Relaxed structures from a DFT study of an O vacancy near the interface of Al2O3 on Si(001)

They can include metastable forms and reference structures, such as a clean host or a free molecule. Learned potentials proposed many of the starting structures, and made any amorphous part.

A reaction's end (Al54H5O92Si104, charge +1), relaxed in HSE06:
255
Lattice="10.8885 0 0 0 10.8885 0 0.0498 0.3116 31.9149" pbc="T T T"
O 4.046 7.093 0.103
Si 0.241 5.29 0.511
Si 5.117 5.929 0.54
Si 6.003 10.419 0.512
Si 8.368 2.566 0.571
Si 7.739 8.769 0.645
Si 10.687 0.422 0.702
Si 2.564 3.204 0.672
Si 3.044 8.245 0.703
Si 6.866 1.327 1.849
Si 1.387 6.956 1.791
Si 6.816 6.978 1.836
Si 1.439 1.558 1.934
Si 9.581 4.158 1.867
Si 9.491 9.688 1.898
Si 4.109 4.344 1.968
Si 4.308 9.671 1.994
Si 5.522 2.846 3.133
Si 8.223 5.594 3.142
Si 2.852 0.168 3.211
Si 0.049 8.313 3.159
Si 8.215 0.138 3.347
Si 0.025 2.856 3.308
Si 2.718 5.664 3.293
Si 5.553 8.271 3.36
Si 6.871 4.223 4.514
Si 9.575 6.959 4.538
Si 1.433 9.682 4.521
Si 4.169 1.547 4.572
Si 1.4 4.252 4.619
Si 9.582 1.504 4.664
Si 4.119 6.962 4.651
Si 6.894 9.644 4.688
Si 0.095 0.132 5.935
Si 5.511 0.173 5.949
Si 2.793 2.887 5.936
Si 8.211 2.902 5.943
Si 0.043 5.623 5.938
Si 5.514 5.569 5.917
Si 2.769 8.352 5.944
Si 8.268 8.29 5.982
Si 1.44 1.51 7.292
Si 6.87 1.531 7.311
Si 4.159 4.236 7.288
Si 9.582 4.255 7.292
Si 6.872 6.931 7.296
Si 1.423 6.978 7.296
Si 4.142 9.701 7.291
Si 9.633 9.673 7.303
Si 8.263 0.162 8.634
Si 0.06 2.88 8.629
Si 2.806 5.61 8.63
Si 5.513 8.329 8.626
Si 2.801 0.16 8.653
Si 5.506 2.895 8.655
Si 8.242 5.6 8.66
Si 0.089 8.335 8.667
Si 4.151 1.528 9.997
Si 9.603 1.522 10.019
Si 1.428 4.248 9.969
Si 6.887 4.24 10.006
Si 4.17 6.965 9.999
Si 9.605 6.981 9.998
Si 1.452 9.691 10.018
Si 6.895 9.687 9.975
Si 5.565 0.199 11.313
Si 2.762 2.876 11.327
Si 0.085 5.622 11.326
Si 0.097 0.167 11.369
Si 8.22 2.876 11.374
Si 5.576 5.638 11.352
Si 2.802 8.311 11.358
Si 8.247 8.332 11.351
Si 4.19 4.224 12.593
Si 4.216 9.707 12.608
Si 1.419 1.546 12.749
Si 9.585 4.289 12.663
Si 1.429 6.95 12.726
Si 9.612 9.688 12.701
Si 6.879 1.518 12.772
Si 6.944 6.977 12.764
Si 2.88 0.144 13.974
Si 2.878 5.551 13.955
Si 5.582 8.431 14.007
Si 8.295 0.153 14.1
Si 5.456 2.92 14.058
Si 10.869 2.948 14.052
Si 8.318 5.598 14.148
Si 0.022 8.296 14.081
Si 4.212 7.001 15.218
Si 1.503 4.211 15.316
Si 1.468 9.696 15.269
Si 4.158 1.492 15.441
Si 6.835 4.264 15.431
Si 9.492 1.647 15.511
Si 6.94 9.707 15.478
Si 9.652 6.948 15.61
Si 0.547 0.647 16.358
Si 2.241 2.326 16.537
Si 2.717 8.18 16.527
Si 6 0.642 16.638
Si 5.732 5.946 16.625
Si 0.593 5.84 16.703
Si 7.571 2.497 16.8
Si 8.02 8.124 16.91
O 1.627 7.064 17.12
O 6.877 6.978 17.238
O 3.556 8.857 17.712
H 0.379 0.324 17.837
H 4.998 5.379 17.776
O 2.184 2.439 18.223
O 0.537 5.107 18.19
O 5.858 0.397 18.253
O 8.576 8.757 18.289
H 9.389 0.779 18.449
O 7.514 2.679 18.485
O 8.949 0.634 19.298
Al 1.707 0.966 19.3
Al 7.101 0.97 19.343
Al 1.051 3.705 19.276
Al 3.252 8.973 19.384
O 1.728 10.079 19.458
O 0.366 2.093 19.736
Al 1.212 6.151 19.706
O 2.463 4.731 19.782
O 7.907 5.413 19.835
O 5.491 7.715 19.832
O 5.503 4.684 19.936
Al 8.643 9.26 19.945
O 2.224 7.649 20.018
O 10.703 7.229 20.083
Al 7.189 3.691 20.167
Al 6.352 6.26 20.16
O 4.387 9.966 20.346
O 6.055 1.947 20.435
O 7.168 10.25 20.388
O 2.918 1.327 20.55
O 10.912 4.784 20.509
Al 0.8 8.781 20.454
Al 9.847 1.571 20.639
Al 4.612 0.8 20.665
Al 3.946 4.491 20.704
Al 9.285 6.238 20.658
Al 5.862 9.076 20.819
O 10.147 9.677 20.759
O 8.689 2.818 20.969
O 8.245 7.853 21.039
O 4.116 3.105 21.838
O 6.248 6.417 21.927
O 10.529 0.879 22.071
Al 2.641 2.116 22.128
O 6.839 3.916 22.099
O 3.508 5.609 22.069
O 1.504 3.462 22.219
O 1.319 9.246 22.178
Al 10.694 4.448 22.26
O 9.126 5.455 22.272
O 5.088 0.736 22.357
Al 5.77 2.465 22.437
O 6.132 9.155 22.63
Al 10.525 9.995 22.556
Al 8.345 3.085 22.848
Al 4.781 6.53 22.837
Al 8.204 8.292 22.804
O 7.378 1.617 23.031
Al 6.678 10.887 23.022
Al 2.29 4.802 23.052
O 0.811 5.734 23.102
Al 7.234 5.474 23.158
O 9.995 8.263 23.182
O 10.094 3.089 23.31
O 3.967 7.988 23.286
O 8.325 10.079 23.253
O 1.987 1.085 23.366
Al 2.411 8.793 23.451
Al 0.232 1.637 23.683
Al 10.911 7.03 24.042
O 7.674 7.089 23.974
O 5.48 5.555 24.111
O 5.342 2.736 24.191
O 7.996 4.258 24.303
Al 4.951 9.207 24.296
O 10.613 10.816 24.287
O 2.985 4.073 24.461
O 3.223 9.915 24.585
O 1.46 7.907 24.652
O 5.835 10.759 24.665
Al 4.729 4.212 24.844
Al 9.013 10.402 24.882
Al 2.151 0.47 25.121
Al 5.077 1.35 25.21
O 0.967 2.02 25.412
O 10.245 6.114 25.38
Al 8.85 5.023 25.605
O 5.655 8.233 25.633
O 3.419 1.577 25.732
Al 7.348 7.624 25.652
O 8.516 8.969 25.746
Al 2.267 3.154 25.926
O 8.48 0.532 26.229
Al 1.928 8.384 26.322
O 7.683 6.043 26.445
O 1.433 10.186 26.435
O 1.82 4.912 26.541
O 4.427 4.313 26.589
O 5.819 1.947 26.694
O 9.845 4.184 26.826
O 3.413 7.415 26.814
Al 0.244 5.684 26.96
Al 3.333 5.679 27.158
O 0.735 7.466 27.241
Al 7.32 1.313 27.26
Al 5.162 8.074 27.435
Al 8.179 9.697 27.403
O 7.186 8.228 27.685
Al 4.667 2.822 27.774
O 2.67 2.874 27.806
Al 0.371 10.826 27.752
Al 9.647 2.947 28.024
O 9.904 9.678 27.964
O 7.938 2.613 28.211
Al 7.569 6.529 28.175
O 5.595 6.486 28.261
O 7.029 10.825 28.285
O 10.571 1.476 28.356
O 4.655 9.404 28.368
O 9.388 6.836 28.541
Al 10.577 8.092 28.535
O 0.489 5.169 28.709
O 4.358 1.309 28.839
O 3.268 5.245 28.93
O 1.745 10.888 28.938
Al 2.634 1.495 28.998
O 5.561 3.736 29.022
Al 1.866 4.153 29.028
Al 5.408 10.711 29.163
O 7.925 5.177 29.295
Al 4.974 5.369 29.461
Al 7.252 3.598 29.569
Al 9.77 5.366 29.642
O 9.879 3.478 29.704
O 0.516 8.545 29.917
O 1.591 2.623 29.965
Al 10.789 2.018 30.215
Al 1.359 9.901 30.399
O 5.687 10.892 30.863
O 0.353 0.38 31.049
O 5.55 5.565 31.047
O 7.531 3.144 31.183
O 10.274 5.997 31.165
H 8.213 8.712 31.176
H 3.437 2.911 31.503
O 2.618 9.591 31.478
O 9.776 1.961 31.895
O 1.516 4.574 31.901
